Relaxed surfaces of CoReB4 (Pmma)

Miller indices refer to the conventional cell with roughly a = 7.1 Å, b = 2.9 Å, c = 4.9 Å. A slab's termination, or an adsorbate's site, needn't be the most stable one. Unless it was free, the lattice is the bulk crystal's, which may come from another functional.

A (001) slab (16 B, 4 Co and 4 Re atoms), relaxed in RPBE:
24
Lattice="2.9566 0 0 0 7.1865 0 0 0 22.6676" pbc="T T F"
B 0 3.836 7.417
B 0 6.944 7.417
Co 0 1.797 7.504
B 1.478 0.43 7.941
B 1.478 3.164 7.941
Re 1.478 5.39 8.021
B 1.478 3.997 9.715
B 1.478 6.783 9.715
Re 1.478 1.797 9.758
B 0 0.308 10.518
B 0 3.285 10.518
Co 0 5.39 10.529
Co 0 1.797 12.139
B 0 3.902 12.149
B 0 6.878 12.149
Re 1.478 5.39 12.91
B 1.478 0.404 12.953
B 1.478 3.19 12.953
Re 1.478 1.797 14.647
B 1.478 4.023 14.726
B 1.478 6.757 14.726
Co 0 5.39 15.163
B 0 0.243 15.251
B 0 3.35 15.251

A (001) slab with C added as an adsorbate (32 B, 1 C, 8 Co and 8 Re atoms), relaxed in RPBE with the first 24 atoms held:
49
Lattice="5.9132 0 0 0 7.1865 0 0 0 22.6676" pbc="T T F"
B 0 3.836 6.167
B 2.957 3.836 6.167
B 0 6.944 6.167
B 2.957 6.944 6.167
Co 0 1.797 6.254
Co 2.957 1.797 6.254
B 1.478 0.43 6.691
B 4.435 0.43 6.691
B 1.478 3.164 6.691
B 4.435 3.164 6.691
Re 1.478 5.39 6.771
Re 4.435 5.39 6.771
Re 1.478 1.797 8.508
Re 4.435 1.797 8.508
B 1.478 3.997 8.465
B 4.435 3.997 8.465
B 1.478 6.783 8.465
B 4.435 6.783 8.465
B 0 0.308 9.268
B 2.957 0.308 9.268
B 0 3.285 9.268
B 2.957 3.285 9.268
Co 0 5.39 9.279
Co 2.957 5.39 9.279
Co 2.957 1.797 10.848
Co 0 1.796 10.894
B 0 3.897 10.905
B 2.957 3.91 10.897
B 0 6.882 10.905
B 2.957 6.869 10.897
B 1.483 0.398 11.702
B 4.431 0.398 11.702
B 1.483 3.195 11.701
B 4.431 3.195 11.702
Re 1.455 5.39 11.679
Re 4.458 5.39 11.68
Re 1.546 1.797 13.352
Re 4.368 1.797 13.352
B 1.43 4.024 13.481
B 4.484 4.024 13.482
B 1.43 6.756 13.481
B 4.484 6.756 13.482
Co 2.957 5.39 13.87
B 2.957 0.202 13.962
B 2.957 3.391 13.962
Co 0.001 5.39 14.041
B 0 0.365 14.33
B 0 3.228 14.331
C 0 1.797 14.885

A (001) slab (32 B, 8 Co and 8 Re atoms), relaxed in RPBE with the first 24 atoms held:
48
Lattice="5.9132 0 0 0 7.1865 0 0 0 22.6676" pbc="T T F"
B 0 3.836 6.167
B 2.957 3.836 6.167
B 0 6.944 6.167
B 2.957 6.944 6.167
Co 0 1.797 6.254
Co 2.957 1.797 6.254
B 1.478 0.43 6.691
B 4.435 0.43 6.691
B 1.478 3.164 6.691
B 4.435 3.164 6.691
Re 1.478 5.39 6.771
Re 4.435 5.39 6.771
Re 1.478 1.797 8.508
Re 4.435 1.797 8.508
B 1.478 3.997 8.465
B 4.435 3.997 8.465
B 1.478 6.783 8.465
B 4.435 6.783 8.465
B 0 0.308 9.268
B 2.957 0.308 9.268
B 0 3.285 9.268
B 2.957 3.285 9.268
Co 0 5.39 9.279
Co 2.957 5.39 9.279
Co 0 1.796 10.892
Co 2.957 1.797 10.893
B 0 3.902 10.9
B 2.957 3.902 10.9
B 0 6.877 10.9
B 2.957 6.878 10.9
B 1.478 0.403 11.705
B 4.435 0.403 11.705
B 1.479 3.19 11.705
B 4.435 3.19 11.705
Re 1.478 5.39 11.661
Re 4.435 5.39 11.661
Re 1.478 1.797 13.398
Re 4.436 1.797 13.398
B 1.478 4.023 13.479
B 4.435 4.023 13.479
B 1.478 6.757 13.479
B 4.435 6.756 13.479
Co 0.001 5.39 13.915
Co 2.957 5.39 13.915
B 0 0.242 14.003
B 2.957 0.243 14.003
B 0 3.351 14.004
B 2.957 3.35 14.003
